Relaxed structures: R-3c NaNO3(0001) on R-3c GaF3(0001)

2 cells of NaNO3(0001) on 2 of GaF3(0001), with [11-20] along [11-20]; the film is strained by −4.1% and −4.1% in the plane and +5.3% along its normal. The learned potential PET-MAD placed the film on the substrate, for up to three pairs of terminations. DFT then relaxed up to 6 Å on each side of the interface, with the rest of the substrate held and the rest of the film rigid, and the same atoms of each slab alone.

The interface (54 F, 18 Ga, 14 N, 14 Na and 42 O atoms), relaxed in r2SCAN+rVV10:
142
Lattice="-2.4146 4.1822 0 -7.2437 -4.1822 0 0 0 53.76" pbc="T T F"
F -2.35 1.768 6.892
F -6.231 1.09 7.1
F -6.627 -2.893 7.484
Ga -5.06 -2.871 8.283
Ga -2.309 1.433 8.555
F -3.035 -0.051 9.335
F -7.895 -0.137 9.445
F -3.34 2.666 9.45
F -5.657 -1.535 9.532
F -5.805 1.536 9.552
F -0.857 1.457 9.632
Ga -7.169 -1.378 10.631
Ga -4.891 2.735 10.58
F -6.571 -2.794 11.721
F -8.748 -1.25 11.696
F -3.959 -1.239 11.711
F -1.539 -0.184 11.658
F -6.358 -0.098 11.72
F -4.158 1.381 11.686
Ga -4.825 0.012 12.814
Ga -2.424 4.17 12.791
F -5.487 -1.394 13.894
F -8.122 0.128 13.894
F -3.293 0.128 13.894
F -5.708 1.266 13.894
F -0.879 1.266 13.894
F -3.072 2.788 13.894
Ga -4.829 -2.788 14.993
Ga -2.415 1.394 14.993
F -6.365 -2.66 16.092
F -3.95 -1.522 16.092
F -6.586 0 16.092
F -1.757 0 16.092
F -3.951 1.522 16.092
F -1.536 2.66 16.092
Ga -7.244 -1.394 17.191
Ga -2.415 -1.394 17.191
F -7.901 -2.788 18.29
F -5.708 -1.266 18.29
F -8.122 -0.128 18.29
F -3.293 -0.128 18.29
F -5.487 1.394 18.29
F -3.293 2.916 18.29
Ga -4.829 0 19.389
Ga 0 0 19.389
F -6.365 -2.916 20.487
F -4.172 -1.394 20.487
F -6.365 0.128 20.487
F -1.536 0.128 20.487
F -3.951 1.266 20.487
F -1.757 2.788 20.487
Ga -4.835 -2.781 21.586
Ga -2.409 1.388 21.574
F -5.721 -1.514 22.676
F -7.897 0.002 22.664
F -3.063 -0.006 22.677
F -5.711 1.535 22.68
F -0.89 1.521 22.676
F -3.284 2.651 22.658
Ga -4.797 2.782 23.747
Ga -7.274 -1.39 23.782
F -6.523 -2.754 24.83
F -4.164 1.313 24.834
F -3.896 -1.275 24.915
F -8.812 -1.238 24.854
F -1.498 -0.189 24.864
F -6.398 -0.069 24.855
Ga -4.886 -0.037 25.938
Ga -7.175 -4.104 26.004
F -0.846 1.264 26.973
O -3.436 2.602 27.109
F -5.501 -1.133 27.176
F -8.275 -0.134 27.208
O -5.313 1.498 27.183
N -4.677 2.618 27.195
O -2.895 -0.522 27.323
Na -4.926 -2.829 28.529
Na -2.082 1.454 28.677
O -4.045 1.027 29.854
O -4.174 -1.129 30.017
O -1.13 -0.144 29.971
N -4.734 -0.014 29.961
O -5.98 0.074 30.019
O -6.559 -3.155 30.124
N -9.547 -0.081 30.111
O -8.889 -1.133 30.229
Na -4.731 2.686 31.4
Na -7.029 -1.396 31.503
O -2.918 0.27 32.789
N -2.298 1.354 32.846
O -5.306 -1.759 32.947
O -7.714 0.262 32.926
N -7.094 1.343 32.921
O -5.845 1.344 32.889
O -1.048 1.357 32.865
O -2.924 2.435 32.882
Na -9.507 -0.034 34.309
Na -4.678 -0.034 34.309
O -6.461 -2.52 35.708
O -8.332 -1.412 35.718
N -7.09 -1.432 35.71
O -3.503 -1.412 35.718
O -6.49 -0.345 35.699
O -1.661 -0.345 35.699
O -4.046 1.663 35.708
N -4.676 2.75 35.71
Na -7.093 1.361 37.11
Na -2.264 1.361 37.11
O -7.722 -3.122 38.509
O -5.283 -1.116 38.523
O -8.267 -0.054 38.502
O -3.438 -0.054 38.502
N -9.509 -0.029 38.509
N -4.68 -0.029 38.509
O -5.308 1.06 38.509
O -2.868 3.066 38.523
Na -7.093 -1.428 39.913
Na -4.678 2.754 39.913
O -5.94 -2.833 41.344
O -4.087 -1.733 41.257
O -6.474 0.291 41.301
O -1.58 0.298 41.316
N -7.11 1.363 41.309
O -3.466 1.361 41.332
N -2.218 1.37 41.38
O -1.601 2.454 41.5
Na -4.719 -0.073 42.705
Na -9.489 0.054 42.897
O -2.777 -0.304 43.905
O -5.346 1.722 44.015
N -4.656 2.758 44.048
O -5.856 -1.513 44.133
O -3.417 2.692 44.219
N -7.078 -1.471 44.389
O -7.691 -0.387 44.385
O -7.677 -2.539 44.661
Na -2.455 1.178 45.67
Na -6.957 1.483 45.768
O -3.752 -0.699 46.621
O -5.895 -0.386 46.81
N -4.731 0.075 46.761
O -4.533 1.308 46.819

The strained slab of R-3c NaNO3(0001) alone (14 N, 14 Na and 42 O atoms), relaxed in r2SCAN+rVV10:
70
Lattice="-2.4146 4.1822 0 -7.2437 -4.1822 0 0 0 33.6" pbc="T T F"
O -3.521 3.197 7.142
O -4.779 1.425 7.154
N -4.655 2.669 7.202
O -3.262 -0.795 7.34
Na -2.434 1.236 8.164
Na -6.892 1.511 8.279
O -6.526 -3.132 9.227
O -8.951 -1.101 9.536
N -9.548 -0.006 9.537
O -5.943 0.007 9.716
O -1.1 0.062 9.842
N -4.709 -0.082 9.911
O -3.998 0.942 9.954
O -4.196 -1.212 10.059
Na -7.133 -1.557 11.007
Na -4.65 2.759 11.228
O -7.802 0.261 12.339
N -7.174 1.332 12.514
O -5.391 -1.776 12.615
O -5.926 1.328 12.585
N -2.257 1.334 12.646
O -1.01 1.378 12.61
O -2.918 2.393 12.644
O -2.842 0.233 12.685
Na -9.515 -0.056 14.002
Na -4.686 -0.056 14.002
O -6.469 -2.542 15.4
N -7.098 -1.454 15.402
O -8.34 -1.434 15.411
O -3.511 -1.434 15.411
O -6.498 -0.367 15.392
O -1.669 -0.367 15.392
O -4.054 1.64 15.4
N -4.683 2.728 15.402
Na -7.101 1.339 16.803
Na -2.272 1.339 16.803
O -7.73 -3.144 18.202
O -5.291 -1.138 18.216
N -9.517 -0.051 18.202
O -8.274 -0.076 18.194
N -4.688 -0.051 18.202
O -3.445 -0.076 18.194
O -5.316 1.038 18.202
O -2.876 3.044 18.216
Na -7.1 -1.45 19.606
Na -4.686 2.732 19.606
O -4.094 -1.756 20.95
O -5.948 -2.856 21.037
O -6.482 0.268 20.993
O -1.588 0.276 21.009
N -7.118 1.341 21.002
O -3.473 1.339 21.025
N -2.226 1.348 21.073
O -1.608 2.432 21.193
Na -4.727 -0.096 22.397
Na -9.496 0.032 22.589
O -2.784 -0.326 23.598
O -5.354 1.7 23.708
N -4.663 2.735 23.741
O -5.864 -1.535 23.826
O -3.424 2.67 23.912
N -7.085 -1.493 24.082
O -7.698 -0.409 24.078
O -7.685 -2.562 24.353
Na -2.462 1.155 25.363
Na -6.965 1.461 25.46
O -3.76 -0.721 26.314
O -5.903 -0.408 26.503
N -4.739 0.053 26.454
O -4.541 1.286 26.512
